Relaxed crystal structures

TiFeNi14 (P4/mmm), relaxed in r2SCAN:
{"group": "P4/mmm", "cell": {"a": 4.972, "c": 7.021}, "sites": [["Ti", "1a", 0, 0, 0], ["Fe", "1c", 0.5, 0.5, 0], ["Ni", "1b", 0, 0, 0.5], ["Ni", "1d", 0.5, 0.5, 0.5], ["Ni", "2e", 0, 0.5, 0.5], ["Ni", "2f", 0, 0.5, 0], ["Ni", "8r", 0.252, 0.252, 0.2539]]}

Fe5Ni2 (R-3m), relaxed in r2SCAN:
{"group": "R-3m", "cell": {"a": 4.035, "c": 17.246}, "sites": [["Fe", "3a", 0, 0, 0], ["Fe", "6c", 0, 0, 0.1422], ["Ni", "6c", 0, 0, 0.2877], ["Fe", "6c", 0, 0, 0.4295]]}
